Relaxed crystal structures

Nb4AlC3 (P63/mmc), relaxed in r2SCAN:
{"group": "P6_3/mmc", "cell": {"a": 3.142, "c": 24.278}, "sites": [["Nb", "4e", 0, 0, 0.157], ["Nb", "4f", "1/3", "2/3", 0.0551], ["Al", "2c", "1/3", "2/3", 0.25], ["C", "2a", 0, 0, 0], ["C", "4f", "1/3", "2/3", 0.6083]]}

Hf2Al3C4 (P63/mmc), relaxed in r2SCAN:
{"group": "P6_3/mmc", "cell": {"a": 3.324, "c": 22.055}, "sites": [["Hf", "4f", "1/3", "2/3", 0.5578], ["Al", "2c", "1/3", "2/3", 0.25], ["Al", "4e", 0, 0, 0.1588], ["C", "2a", 0, 0, 0], ["C", "2b", 0, 0, 0.25], ["C", "4f", "1/3", "2/3", 0.1273]]}
